Relaxed structures: P6/mmm YSi2(11-20) on Pmn21 Cu2ZnSiS4(010)

3 cells of YSi2(11-20) on 2 of Cu2ZnSiS4(010), with [1-100] along [100]; the film is strained by +3.4% and +2.3% in the plane and −3.4% along its normal. The learned potential PET-MAD placed the film on the substrate, for up to three pairs of terminations. DFT then relaxed up to 6 Å on each side of the interface, with the rest of the substrate held and the rest of the film rigid, and the same atoms of each slab alone.

The interface (24 Cu, 48 S, 48 Si, 18 Y and 12 Zn atoms), relaxed in r2SCAN+rVV10:
150
Lattice="0 7.283 0 -12.1971 0 0 0 0 43.2" pbc="T T F"
S -11.485 1.728 6.92
S -5.386 1.728 6.92
S -11.483 5.562 6.919
S -5.385 5.562 6.919
Cu -9.411 1.819 7.61
Cu -3.312 1.819 7.61
Cu -9.411 5.462 7.613
Cu -3.313 5.462 7.613
S -8.183 0 7.939
S -2.085 0 7.939
Si -12.122 0.003 8.004
Si -6.023 0.003 8.004
Zn -12.063 3.647 8.142
Zn -5.965 3.647 8.142
S -8.345 3.641 8.281
S -2.246 3.641 8.281
S -11.442 0.004 10.054
Zn -9.102 0.002 10.1
S -5.343 0.004 10.054
Zn -3.004 0.002 10.1
S -11.239 3.643 10.323
Si -9.099 3.643 10.282
S -5.14 3.643 10.323
Si -3.001 3.643 10.282
Cu -6.104 1.79 11.238
Cu -0.006 1.79 11.238
Cu -6.105 5.499 11.236
Cu -0.006 5.499 11.236
S -8.369 1.901 11.301
S -2.27 1.901 11.301
S -8.369 5.387 11.299
S -2.27 5.387 11.299
S -11.426 1.729 13.399
S -5.328 1.729 13.399
Cu -9.166 1.84 13.442
Cu -3.067 1.84 13.442
Cu -9.166 5.443 13.442
Cu -3.067 5.443 13.442
S -11.426 5.554 13.399
S -5.328 5.554 13.399
Si -12.152 0 14.445
S -8.194 0 14.381
Si -6.053 0 14.445
S -2.095 0 14.381
Zn -12.16 3.642 14.564
S -8.395 3.642 14.613
Zn -6.061 3.642 14.564
S -2.297 3.642 14.613
S -11.445 0 16.459
Zn -9.11 0 16.508
S -5.346 0 16.459
Zn -3.012 0 16.508
Si -9.103 3.642 16.626
Si -3.004 3.642 16.626
S -11.243 3.642 16.69
S -5.144 3.642 16.69
Cu -6.117 1.802 17.629
Cu -0.018 1.802 17.629
Cu -6.117 5.481 17.629
Cu -0.018 5.481 17.629
S -8.377 1.912 17.673
S -2.279 1.912 17.673
S -8.377 5.37 17.673
S -2.279 5.37 17.673
S -11.452 1.708 19.78
S -5.371 1.723 19.842
Cu -9.2 1.755 19.798
Cu -3.122 1.762 19.783
Cu -9.195 5.492 19.809
Cu -3.111 5.523 19.796
S -11.452 5.571 19.786
S -5.366 5.552 19.834
S -2.135 0.01 20.815
S -8.372 3.616 20.802
S -2.41 3.635 20.843
Zn -0.088 3.639 20.828
S -8.214 7.272 20.832
Si -12.188 0.001 20.868
Si -6.067 7.275 20.915
Zn -6.047 3.642 21.06
Si -9.159 3.622 22.752
S -11.478 0.012 22.894
Zn -9.167 0.041 22.945
S -11.289 3.61 22.901
Si -2.921 3.673 22.908
Zn -2.991 0.047 22.998
S -5.357 7.259 22.959
S -5.106 3.666 23.253
S -2.027 5.343 23.836
S -8.524 5.279 23.897
S -8.462 2.027 23.983
S -2.101 2.03 23.955
Cu -6.148 1.801 24.201
Cu -11.995 1.884 24.237
Cu -11.917 5.383 24.209
Cu -6.217 5.446 24.291
Si -11.35 1.216 26.329
Y -9.344 3.735 26.328
Si -11.392 6.049 26.339
Si -6.317 0.995 26.36
Y -1.277 3.721 26.391
Si -7.041 6.042 26.424
Si -3.772 0.959 26.459
Y -5.174 3.67 26.538
Si -3.324 5.924 26.488
Si -7.338 2.289 28.142
Si -3.15 2.317 28.28
Si -11.389 2.444 28.286
Si -11.377 4.808 28.296
Y -9.303 7.223 28.283
Y -1.227 7.221 28.342
Si -7.287 4.718 28.354
Si -3.206 4.743 28.486
Y -5.228 7.047 28.67
Si -11.357 1.17 30.288
Si -7.311 1.171 30.285
Y -9.328 3.593 30.303
Y -1.176 3.588 30.326
Si -7.338 6.029 30.341
Si -11.344 6.065 30.304
Si -3.191 1.176 30.35
Y -5.261 3.522 30.385
Si -3.139 6.072 30.404
Si -11.344 2.406 32.291
Si -7.278 2.406 32.291
Si -3.212 2.406 32.291
Si -11.347 4.766 32.294
Si -7.281 4.766 32.294
Si -3.216 4.766 32.294
Y -9.317 7.23 32.295
Y -5.252 7.23 32.295
Y -1.186 7.23 32.295
Si -11.352 1.18 34.266
Si -7.286 1.18 34.266
Si -3.221 1.18 34.266
Y -9.318 3.589 34.334
Y -5.252 3.589 34.334
Y -1.187 3.589 34.334
Si -11.349 5.996 34.269
Si -7.283 5.996 34.269
Si -3.217 5.996 34.269
Y -9.32 7.237 36.052
Y -5.254 7.237 36.052
Y -1.188 7.237 36.052
Si -11.35 2.312 36.322
Si -7.284 2.312 36.322
Si -3.218 2.312 36.322
Si -11.347 4.867 36.328
Si -7.282 4.867 36.328
Si -3.216 4.867 36.328

The strained slab of P6/mmm YSi2(11-20) alone (36 Si and 18 Y atoms), relaxed in r2SCAN+rVV10:
54
Lattice="0 7.283 0 -12.1971 0 0 0 0 23.04" pbc="T T F"
Si -11.361 1.132 6.512
Si -7.295 1.132 6.512
Si -3.23 1.133 6.512
Si -11.36 5.905 6.512
Si -7.295 5.905 6.512
Si -3.229 5.906 6.512
Y -9.328 3.517 6.74
Y -5.262 3.519 6.74
Y -1.197 3.518 6.74
Si -11.361 2.298 8.548
Si -7.295 2.298 8.548
Si -3.23 2.298 8.548
Si -11.361 4.737 8.547
Si -7.296 4.737 8.547
Si -3.23 4.737 8.547
Y -9.328 7.159 8.516
Y -5.263 7.159 8.516
Y -1.197 7.159 8.516
Si -11.363 1.063 10.536
Si -7.297 1.063 10.536
Si -3.231 1.063 10.536
Y -9.327 3.515 10.542
Y -5.261 3.514 10.542
Y -1.196 3.514 10.542
Si -11.362 5.964 10.54
Si -7.296 5.964 10.54
Si -3.23 5.964 10.54
Si -11.357 2.331 12.488
Si -7.291 2.331 12.488
Si -3.225 2.331 12.488
Si -11.36 4.692 12.491
Si -7.294 4.692 12.491
Si -3.229 4.692 12.491
Y -9.33 7.155 12.492
Y -5.265 7.155 12.492
Y -1.199 7.155 12.492
Si -11.365 1.105 14.462
Si -7.299 1.105 14.462
Si -3.234 1.105 14.462
Y -9.331 3.514 14.531
Y -5.265 3.514 14.531
Y -1.2 3.514 14.531
Si -11.362 5.922 14.466
Si -7.296 5.922 14.466
Si -3.23 5.922 14.466
Y -9.333 7.163 16.249
Y -5.267 7.163 16.249
Y -1.202 7.163 16.249
Si -11.363 2.237 16.519
Si -7.297 2.237 16.519
Si -3.231 2.237 16.519
Si -11.36 4.792 16.525
Si -7.295 4.792 16.525
Si -3.229 4.792 16.525
